Relaxed structures: Ca4Bi3SbO14

In Ca4Bi3SbO14, every Ca atom was replaced by Mg, Sr or Cd. Each began in the structure of Ca4Bi3SbO14, and the atoms and the lattice relaxed within its symmetry.

Ca4Bi3SbO14 (C2/m), relaxed in r2SCAN (VASP):
{"group": "C2/m", "cell": {"a": 12.966, "b": 7.578, "c": 7.634, "beta": 125.54}, "sites": [["Bi", "2c", 0, 0, 0.5], ["Bi", "4e", 0.25, 0.25, 0], ["Ca", "2a", 0, 0, 0], ["Ca", "2d", 0, 0.5, 0.5], ["Ca", "4f", 0.25, 0.25, 0.5], ["O", "4i", 0.0889, 0.5, 0.3165], ["O", "4i", 0.0983, 0, 0.3615], ["O", "4i", 0.226, 0, 0.0835], ["O", "8j", 0.1148, 0.2981, 0.0574], ["O", "8j", 0.1202, 0.2225, 0.6685], ["Sb", "2b", 0, 0.5, 0]]}

Mg4Bi3SbO14 (C2/m), unstable to distortion according to a learned potential, relaxed in PBEsol (VASP):
{"group": "C2/m", "cell": {"a": 12.361, "b": 7.418, "c": 7.096, "beta": 123.78}, "sites": [["Bi", "2c", 0, 0, 0.5], ["Bi", "4f", 0.25, 0.25, 0.5], ["Mg", "2a", 0, 0, 0], ["Mg", "2d", 0, 0.5, 0.5], ["Mg", "4e", 0.25, 0.25, 0], ["O", "4i", 0.076, 0.5, 0.8249], ["O", "4i", 0.1193, 0, 0.8673], ["O", "4i", 0.1522, 0, 0.3772], ["O", "8j", 0.1216, 0.2723, 0.5973], ["O", "8j", 0.1259, 0.2957, 0.153], ["Sb", "2b", 0, 0.5, 0]]}

Sr4Bi3SbO14 (C2/m), relaxed in PBEsol (VASP):
{"group": "C2/m", "cell": {"a": 13.218, "b": 7.736, "c": 7.857, "beta": 125.95}, "sites": [["Bi", "2c", 0, 0, 0.5], ["Bi", "4e", 0.25, 0.25, 0], ["O", "4i", 0.0887, 0.5, 0.3074], ["O", "4i", 0.0961, 0, 0.3681], ["O", "4i", 0.2379, 0, 0.0989], ["O", "8j", 0.1147, 0.2989, 0.054], ["O", "8j", 0.1201, 0.2152, 0.6748], ["Sb", "2b", 0, 0.5, 0], ["Sr", "2a", 0, 0, 0], ["Sr", "2d", 0, 0.5, 0.5], ["Sr", "4f", 0.25, 0.25, 0.5]]}

Cd4Bi3SbO14 (C2/m), relaxed in PBEsol (VASP):
{"group": "C2/m", "cell": {"a": 12.892, "b": 7.537, "c": 7.477, "beta": 125.0}, "sites": [["Bi", "2c", 0, 0, 0.5], ["Bi", "4e", 0.25, 0.25, 0], ["Cd", "2a", 0, 0, 0], ["Cd", "2d", 0, 0.5, 0.5], ["Cd", "4f", 0.25, 0.25, 0.5], ["O", "4i", 0.0931, 0.5, 0.3311], ["O", "4i", 0.1026, 0, 0.3547], ["O", "4i", 0.2168, 0, 0.071], ["O", "8j", 0.1147, 0.2996, 0.0594], ["O", "8j", 0.121, 0.2252, 0.6623], ["Sb", "2b", 0, 0.5, 0]]}

Sr4Bi3SbO14 (C2/m), held on the lattice of Ca4Bi3SbO14, relaxed in r2SCAN (VASP):
{"group": "C2/m", "cell": {"a": 12.966, "b": 7.578, "c": 7.634, "beta": 125.54}, "sites": [["Bi", "2c", 0, 0, 0.5], ["Bi", "4e", 0.25, 0.25, 0], ["O", "4i", 0.0906, 0.5, 0.31], ["O", "4i", 0.0973, 0, 0.3684], ["O", "4i", 0.2394, 0, 0.1048], ["O", "8j", 0.114, 0.2992, 0.0521], ["O", "8j", 0.1203, 0.2142, 0.6747], ["Sb", "2b", 0, 0.5, 0], ["Sr", "2a", 0, 0, 0], ["Sr", "2d", 0, 0.5, 0.5], ["Sr", "4f", 0.25, 0.25, 0.5]]}

Sr4Bi3SbO14 (C2/m), held on the lattice of Ca4Bi3SbO14, relaxed in PBEsol (VASP):
{"group": "C2/m", "cell": {"a": 12.952, "b": 7.576, "c": 7.611, "beta": 125.56}, "sites": [["Bi", "2c", 0, 0, 0.5], ["Bi", "4e", 0.25, 0.25, 0], ["O", "4i", 0.0916, 0.5, 0.3127], ["O", "4i", 0.0984, 0, 0.3686], ["O", "4i", 0.2393, 0, 0.1066], ["O", "8j", 0.1142, 0.2968, 0.0548], ["O", "8j", 0.12, 0.2162, 0.6724], ["Sb", "2b", 0, 0.5, 0], ["Sr", "2a", 0, 0, 0], ["Sr", "2d", 0, 0.5, 0.5], ["Sr", "4f", 0.25, 0.25, 0.5]]}
